Relaxed crystal structures

TaO2(CO2)2 (C2/m), relaxed in r2SCAN+rVV10:
{"group": "C2/m", "cell": {"a": 5.45, "b": 3.148, "c": 13.599, "beta": 96.09}, "sites": [["Ta", "2a", 0, 0, 0], ["C", "4i", 0.1876, 0, 0.3347], ["O", "4i", 0.057, 0, 0.2614], ["O", "4i", 0.3139, 0, 0.9261], ["O", "4i", 0.3179, 0, 0.408]]}

TaO2(CO2)2 (P-3), relaxed in r2SCAN+rVV10:
{"group": "P-3", "cell": {"a": 17.035, "c": 3.79}, "sites": [["Ta", "6g", 0.8069, 0.4086, -0.0241], ["O", "6g", 0.5553, 0.2738, 0.9787], ["O", "6g", 0.8265, 0.4193, 0.4787], ["C", "6g", 0.4554, 0.0012, 0.001], ["O", "6g", 0.463, 0.078, -0.015], ["O", "6g", 0.384, 0.9261, 0.0188], ["O", "6g", 0.3904, 0.1885, 0.4703], ["C", "6g", 0.3332, 0.1304, 0.306], ["O", "6g", 0.276, 0.0723, 0.143]]}

TaO2(CO2)2 (P1), relaxed in r2SCAN+rVV10:
{"group": "P1", "cell": {"a": 3.817, "b": 3.822, "c": 70.837, "alpha": 91.12, "beta": 89.44, "gamma": 90.52}, "sites": [["Ta", "1a", 0, 0, 0], ["Ta", "1a", 0.0087, 0.02, 0.0533], ["Ta", "1a", 0.5018, 0.0364, 0.0919], ["Ta", "1a", 0.4729, 0.0373, 0.1455], ["Ta", "1a", 0.4666, 0.5399, 0.184], ["Ta", "1a", 0.4746, 0.5425, 0.2376], ["Ta", "1a", -0.0324, 0.5582, 0.2761], ["Ta", "1a", -0.0605, 0.5756, 0.3295], ["O", "1a", -0.004, 0.0104, 0.0265], ["O", "1a", 0.5042, 0.0059, 0.9951], ["O", "1a", 0.0061, 0.5031, 0.9946], ["O", "1a", 0.5148, 0.0234, 0.0609], ["O", "1a", 0.0321, 0.5206, 0.0539], ["O", "1a", 0.4795, 0.0438, 0.1187], ["O", "1a", 0.0105, 0.0322, 0.0843], ["O", "1a", 0.5256, 0.5352, 0.0916], ["O", "1a", 0.4723, 0.5329, 0.153], ["O", "1a", -0.0264, 0.0143, 0.1458], ["O", "1a", 0.4625, 0.5338, 0.2108], ["O", "1a", 0.4689, 0.0443, 0.1764], ["O", "1a", -0.0327, 0.5627, 0.1837], ["O", "1a", -0.0195, 0.5464, 0.2452], ["O", "1a", 0.4977, 0.0434, 0.2379], ["O", "1a", -0.055, 0.5671, 0.3029], ["O", "1a", 0.4764, 0.5552, 0.2686], ["O", "1a", -0.0086, 0.0578, 0.2756], ["O", "1a", 0.4438, 0.5898, 0.3344], ["O", "1a", -0.0528, 0.0854, 0.3349], ["C", "1a", 0.1512, 0.8153, 0.3723], ["O", "1a", -0.0431, 0.6152, 0.3654], ["O", "1a", 0.3401, 1.0094, 0.3798], ["C", "1a", 0.6413, 0.3303, 0.4154], ["O", "1a", 0.8203, 0.5045, 0.406], ["O", "1a", 0.4623, 0.156, 0.4247], ["C", "1a", 0.1328, 0.8445, 0.4582], ["O", "1a", 0.9609, 0.6672, 0.4485], ["O", "1a", 0.3046, 1.0217, 0.4679], ["C", "1a", 0.6255, 0.36, 0.501], ["O", "1a", 0.8, 0.5295, 0.4912], ["O", "1a", 0.4509, 0.1905, 0.5108], ["C", "1a", 0.1178, 0.8752, 0.5439], ["O", "1a", 0.9468, 0.6988, 0.5341], ["O", "1a", 0.2888, 1.0516, 0.5537], ["C", "1a", 0.6103, 0.3905, 0.5868], ["O", "1a", 0.7847, 0.5598, 0.5769], ["O", "1a", 0.4359, 0.2212, 0.5966], ["C", "1a", 0.1028, 0.9059, 0.6296], ["O", "1a", 0.9318, 0.7295, 0.6198], ["O", "1a", 0.2737, 0.0822, 0.6395], ["C", "1a", 0.5952, 0.4213, 0.6725], ["O", "1a", 0.7697, 0.5906, 0.6627], ["O", "1a", 0.4208, 0.252, 0.6823], ["C", "1a", 0.0877, 0.9367, 0.7154], ["O", "1a", 0.9167, 0.7603, 0.7056], ["O", "1a", 0.2586, 0.1131, 0.7252], ["C", "1a", 0.5801, 0.4521, 0.7582], ["O", "1a", 0.7545, 0.6214, 0.7484], ["O", "1a", 0.4057, 0.2828, 0.7681], ["C", "1a", 0.0724, 0.9675, 0.8011], ["O", "1a", 0.9015, 0.7912, 0.7913], ["O", "1a", 0.2433, 0.1439, 0.8109], ["C", "1a", 0.5648, 0.483, 0.844], ["O", "1a", 0.7391, 0.6522, 0.8341], ["O", "1a", 0.3905, 0.3139, 0.8538], ["C", "1a", 0.0569, -0.0016, 0.8868], ["O", "1a", 0.8868, 0.8227, 0.8769], ["O", "1a", 0.2269, 0.1739, 0.8968], ["O", "1a", 0.7239, 0.6833, 0.9195], ["C", "1a", 0.5641, 0.5293, 0.9307], ["C", "1a", 0.392, 0.3637, 0.9432], ["C", "1a", 0.2032, 0.1804, 0.9541], ["O", "1a", 0.0256, 1.0072, 0.9636]]}

TaO2(CO2)2 (P-1), relaxed in r2SCAN+rVV10:
{"group": "P-1", "cell": {"a": 8.543, "b": 8.967, "c": 3.724, "alpha": 103.96, "beta": 94.34, "gamma": 60.06}, "sites": [["Ta", "2i", 0.1335, 0.0608, 0.057], ["O", "2i", 0.8755, 0.1517, 0.0496], ["O", "2i", 0.1386, 0.1103, 0.5821], ["C", "2i", 0.4664, 0.0987, 0.0653], ["O", "2i", 0.3026, 0.1949, 0.1612], ["O", "2i", 0.583, 0.1452, 0.0646], ["C", "1g", 0, 0.5, 0.5], ["O", "2i", 0.055, 0.5701, 0.735], ["C", "1h", 0.5, 0.5, 0.5], ["O", "2i", 0.3715, 0.5507, 0.3297]]}

TaO2(CO2)2 (Pbam), relaxed in r2SCAN+rVV10:
{"group": "Pbam", "cell": {"a": 16.222, "b": 9.475, "c": 3.806}, "sites": [["Ta", "4g", 0.1569, 0.1362, 0], ["O", "4h", 0.1476, 0.1228, 0.5], ["O", "4g", 0.0977, 0.93, 0], ["O", "4g", 0.0264, 0.1761, 0], ["C", "4g", 0.0207, 0.9287, 0], ["O", "4g", 0.2611, 0.2657, 0], ["O", "4g", 0.1389, 0.3533, 0], ["C", "4g", 0.2171, 0.3792, 0], ["O", "4g", 0.2446, 0.5035, 0]]}

Ta2O5 (I41/amd), no spin, relaxed in r2SCAN+rVV10:
{"group": "I4_1/amd", "origin": 1, "cell": {"a": 3.846, "c": 25.992}, "sites": [["Ta", "8e", 0, 0, 0.073], ["O", "4a", 0, 0, 0], ["O", "8e", 0, 0, 0.1571], ["O", "8e", 0, 0, 0.324]]}

TaO2(CO2)2 (P1), relaxed in r2SCAN+rVV10:
{"group": "P1", "cell": {"a": 4.882, "b": 5.526, "c": 34.452, "alpha": 89.25, "beta": 89.85, "gamma": 89.49}, "sites": [["Ta", "1a", 0.245, 0.185, 0.0444], ["Ta", "1a", 0.7419, 0.6867, 0.0441], ["Ta", "1a", 0.2451, 0.5228, 0.1225], ["Ta", "1a", 0.7423, 0.0225, 0.1235], ["Ta", "1a", 0.7345, 0.8732, 0.2238], ["Ta", "1a", 0.2376, 0.3731, 0.2228], ["Ta", "1a", 0.2368, 0.7072, 0.3023], ["Ta", "1a", 0.7361, 0.2074, 0.3021], ["O", "1a", 0.5446, 0.4136, 0.0341], ["O", "1a", 0.4513, -0.0859, 0.0297], ["O", "1a", -0.0636, 0.2948, 0.1345], ["O", "1a", 1.0497, 0.7972, 0.1345], ["O", "1a", 1.0427, 0.1017, 0.2117], ["O", "1a", -0.0692, 0.5993, 0.2117], ["O", "1a", 0.5231, 0.4742, 0.3167], ["O", "1a", 0.4388, 0.978, 0.3129], ["O", "1a", 0.4224, 0.1947, 0.0991], ["O", "1a", 0.5645, 0.6972, 0.0998], ["O", "1a", 0.0627, 0.5036, 0.0692], ["O", "1a", 0.9287, 0.0017, 0.0668], ["O", "1a", 0.9184, 0.8937, 0.277], ["O", "1a", 0.0488, 0.395, 0.2794], ["O", "1a", 0.4164, 0.6979, 0.2467], ["O", "1a", 0.5562, 0.1996, 0.2473], ["O", "1a", 0.5904, 0.9512, 0.1731], ["O", "1a", 0.3891, 0.4444, 0.1732], ["O", "1a", 0.0793, 0.2906, 0.9973], ["O", "1a", 0.939, 0.6763, 0.9955], ["C", "1a", 0.044, 0.4917, 0.9748], ["O", "1a", 0.0989, 0.5025, 0.9413], ["O", "1a", 0.9093, 0.1156, 0.3496], ["O", "1a", 0.0354, 0.7262, 0.3502], ["C", "1a", -0.0169, 0.9232, 0.3724], ["O", "1a", 0.0019, 0.9285, 0.4065], ["C", "1a", 0.4765, 0.471, 0.3997], ["O", "1a", 0.4309, 0.2658, 0.4027], ["O", "1a", 0.5194, 0.6759, 0.3957], ["C", "1a", -0.0376, 0.5744, 0.4804], ["O", "1a", 0.8472, 0.4441, 0.4601], ["O", "1a", 0.0807, 0.7025, 0.5007], ["C", "1a", 0.455, 0.0694, 0.4838], ["O", "1a", 0.5855, 0.9243, 0.4683], ["O", "1a", 0.3235, 0.2156, 0.4994], ["C", "1a", -0.0479, 0.0519, 0.5656], ["O", "1a", -0.1876, 0.1783, 0.547], ["O", "1a", 1.0923, 0.9256, 0.5841], ["C", "1a", 0.4484, 0.5502, 0.5666], ["O", "1a", 0.59, 0.6772, 0.5487], ["O", "1a", 0.3064, 0.423, 0.5844], ["C", "1a", -0.052, 0.5458, 0.6493], ["O", "1a", 0.8044, 0.4233, 0.6315], ["O", "1a", 0.0915, 0.6682, 0.667], ["C", "1a", 0.448, 0.0456, 0.6492], ["O", "1a", 0.5925, 0.9242, 0.6309], ["O", "1a", 0.3034, 0.1671, 0.6674], ["C", "1a", -0.055, 0.0404, 0.7329], ["O", "1a", -0.1967, 0.165, 0.7144], ["O", "1a", 1.0868, 0.9154, 0.7514], ["C", "1a", 0.4461, 0.5412, 0.7318], ["O", "1a", 0.5898, 0.6692, 0.7145], ["O", "1a", 0.3022, 0.4135, 0.7491], ["C", "1a", -0.0529, 0.5425, 0.8136], ["O", "1a", 0.8013, 0.4295, 0.7946], ["O", "1a", 0.0905, 0.6556, 0.833], ["C", "1a", 0.4199, 0.043, 0.8173], ["O", "1a", 0.5873, 0.9281, 0.8019], ["O", "1a", 0.6138, 0.4612, 0.8796], ["C", "1a", 0.5986, 0.6488, 0.894], ["C", "1a", 0.5794, 0.8601, 0.9084], ["C", "1a", 0.5891, 0.0275, 0.9332], ["O", "1a", 0.5946, 1.1847, 0.9555], ["O", "1a", 0.2536, 0.1563, 0.8329]]}

TaO2(CO2)2 (P1), relaxed in r2SCAN+rVV10:
{"group": "P1", "cell": {"a": 4.896, "b": 5.515, "c": 34.057, "alpha": 89.85, "beta": 88.78, "gamma": 89.71}, "sites": [["Ta", "1a", 0.245, 0.185, 0.0444], ["Ta", "1a", 0.7471, 0.6854, 0.0435], ["Ta", "1a", 0.2404, 0.5327, 0.123], ["Ta", "1a", 0.7361, 0.0326, 0.1238], ["Ta", "1a", 0.7178, 0.8898, 0.2254], ["Ta", "1a", 0.2209, 0.3905, 0.2245], ["Ta", "1a", 0.208, 0.7294, 0.3049], ["Ta", "1a", 0.7071, 0.2301, 0.3046], ["O", "1a", 0.5536, 0.4112, 0.0324], ["O", "1a", 0.4486, 0.9118, 0.0319], ["O", "1a", 0.9307, 0.3058, 0.135], ["O", "1a", 0.0431, 0.8075, 0.1349], ["O", "1a", 0.0271, 0.1176, 0.2133], ["O", "1a", 0.915, 0.6148, 0.2135], ["O", "1a", 0.493, 0.498, 0.3194], ["O", "1a", 0.4089, 1.0014, 0.3156], ["O", "1a", 0.4216, 0.2038, 0.0998], ["O", "1a", 0.5632, 0.7037, 0.1], ["O", "1a", 0.0659, 0.5097, 0.0682], ["O", "1a", 0.9252, 0.011, 0.0671], ["O", "1a", 0.8935, 0.9143, 0.2795], ["O", "1a", 0.0242, 0.4155, 0.2818], ["O", "1a", 0.3955, 0.7167, 0.2487], ["O", "1a", 0.5358, 0.2184, 0.2492], ["O", "1a", 0.5801, 0.9637, 0.1743], ["O", "1a", 0.3775, 0.4596, 0.1743], ["O", "1a", 0.1151, 0.2617, 0.9933], ["O", "1a", 0.925, 0.7287, 0.9944], ["C", "1a", -0.0016, 0.7438, 0.956], ["C", "1a", 0.2541, 0.3162, 0.9594], ["C", "1a", 0.1936, 0.5559, 0.9433], ["O", "1a", 0.9144, 0.9009, 0.9349], ["O", "1a", 0.4136, 0.1761, 0.9443], ["C", "1a", 0.3431, 0.6147, 0.911], ["O", "1a", 0.4778, 0.6671, 0.8848], ["O", "1a", 0.8742, 0.1413, 0.3527], ["O", "1a", 0.0015, 0.7519, 0.3534], ["C", "1a", 0.9461, 0.9508, 0.3757], ["O", "1a", -0.0387, 0.9588, 0.4103], ["C", "1a", 0.4361, 0.5023, 0.4032], ["O", "1a", 0.3907, 0.2967, 0.4065], ["O", "1a", 0.479, 0.7075, 0.3991], ["C", "1a", 0.9137, 0.6129, 0.4845], ["O", "1a", 0.8037, 0.4802, 0.4638], ["O", "1a", 0.0264, 0.7431, 0.5053], ["C", "1a", 0.4052, 0.1078, 0.4881], ["O", "1a", 0.5354, 0.9597, 0.4725], ["O", "1a", 0.2743, 0.2568, 0.5037], ["C", "1a", 0.8913, 0.0939, 0.5707], ["O", "1a", 0.7567, 0.2204, 0.5519], ["O", "1a", 0.0261, 0.9679, 0.5897], ["C", "1a", 0.3866, 0.5924, 0.5718], ["O", "1a", 0.5289, 0.7197, 0.5537], ["O", "1a", 0.2443, 0.4651, 0.59], ["C", "1a", 0.8757, 0.5961, 0.6554], ["O", "1a", 0.7365, 0.4719, 0.6372], ["O", "1a", 0.0145, 0.7202, 0.6737], ["C", "1a", 0.3747, 0.0963, 0.6554], ["O", "1a", 0.5198, 0.9722, 0.637], ["O", "1a", 0.23, 0.2201, 0.6739], ["C", "1a", 0.8614, 0.0934, 0.7393], ["O", "1a", 0.7242, 0.2193, 0.7207], ["O", "1a", -0.0019, 0.9679, 0.758], ["C", "1a", 0.3633, 0.5931, 0.7396], ["O", "1a", 0.5061, 0.7198, 0.7214], ["O", "1a", 0.2209, 0.4666, 0.7579], ["C", "1a", 0.8586, 0.5922, 0.8216], ["O", "1a", 0.7188, 0.4627, 0.8044], ["O", "1a", -0.0043, 0.7204, 0.8394], ["C", "1a", 0.3528, 0.0957, 0.8265], ["O", "1a", 0.4868, 0.9719, 0.8064], ["O", "1a", 0.2205, 0.219, 0.847]]}

TaO2(CO2)2 (P-1), relaxed in r2SCAN+rVV10:
{"group": "P-1", "cell": {"a": 11.233, "b": 10.888, "c": 3.798, "alpha": 93.68, "beta": 92.18, "gamma": 90.35}, "sites": [["Ta", "2i", 0.2427, 0.0055, 0.0292], ["Ta", "2i", 0.9974, 0.2402, 1.0623], ["O", "2i", 0.1318, 0.1348, 0.0412], ["O", "2i", 0.8683, 0.1271, 0.0148], ["O", "2i", 0.2691, 0.0033, 0.5263], ["O", "2i", -0.001, 0.2654, 0.5559], ["C", "2i", 0.501, 0.0704, 0.0108], ["O", "2i", 0.4026, 0.1217, 0.0497], ["O", "2i", 0.6014, 0.1197, -0.0124], ["C", "2i", 0.0678, 0.5005, 0.0082], ["O", "2i", 0.1158, 0.4013, 0.0804], ["O", "2i", 0.1166, 0.5999, -0.0532], ["C", "2i", 0.6761, 0.6173, 0.2255], ["O", "2i", 0.7152, 0.7002, 0.4011], ["O", "2i", 0.6378, 0.5335, 0.052], ["C", "2i", 0.3703, 0.6844, 0.4987], ["O", "2i", 0.2696, 0.7067, 0.4729], ["O", "2i", 0.471, 0.6631, 0.5257]]}

TaO2(CO2)2 (P-4), relaxed in r2SCAN+rVV10:
{"group": "P-4", "cell": {"a": 11.1, "c": 3.792}, "sites": [["Ta", "4h", 0.2403, 0.0055, 0.0023], ["O", "4h", 0.1279, 0.1335, 0.0001], ["O", "4h", 0.2664, 0.005, 0.5022], ["C", "4h", 0.501, 0.0687, 0.0036], ["O", "4h", 0.4005, 0.1197, 0.0041], ["O", "4h", 0.6033, 0.1162, 1.0035], ["C", "4h", 0.6768, 0.6272, 0.3758], ["O", "4h", 0.7114, 0.7153, 0.5058], ["O", "4h", 0.643, 0.5387, 0.2464]]}

TaO2(CO2)2 (Imma), relaxed in r2SCAN+rVV10:
{"group": "Imma", "cell": {"a": 6.081, "b": 9.832, "c": 15.529}, "sites": [["Ta", "8h", 0, 0.0618, 0.1779], ["C", "4e", 0, 0.25, 0.4487], ["C", "4e", 0, 0.25, 0.8654], ["C", "8f", 0.1242, 0, 0], ["O", "4e", 0, 0.25, 0.1489], ["O", "4e", 0, 0.25, 0.3738], ["O", "4e", 0, 0.25, 0.5233], ["O", "4e", 0, 0.25, 0.9444], ["O", "8g", 0.25, 0.07, 0.25], ["O", "8h", 0, 0.1391, 0.8188], ["O", "16j", 0.2148, 0.0301, 0.07]]}
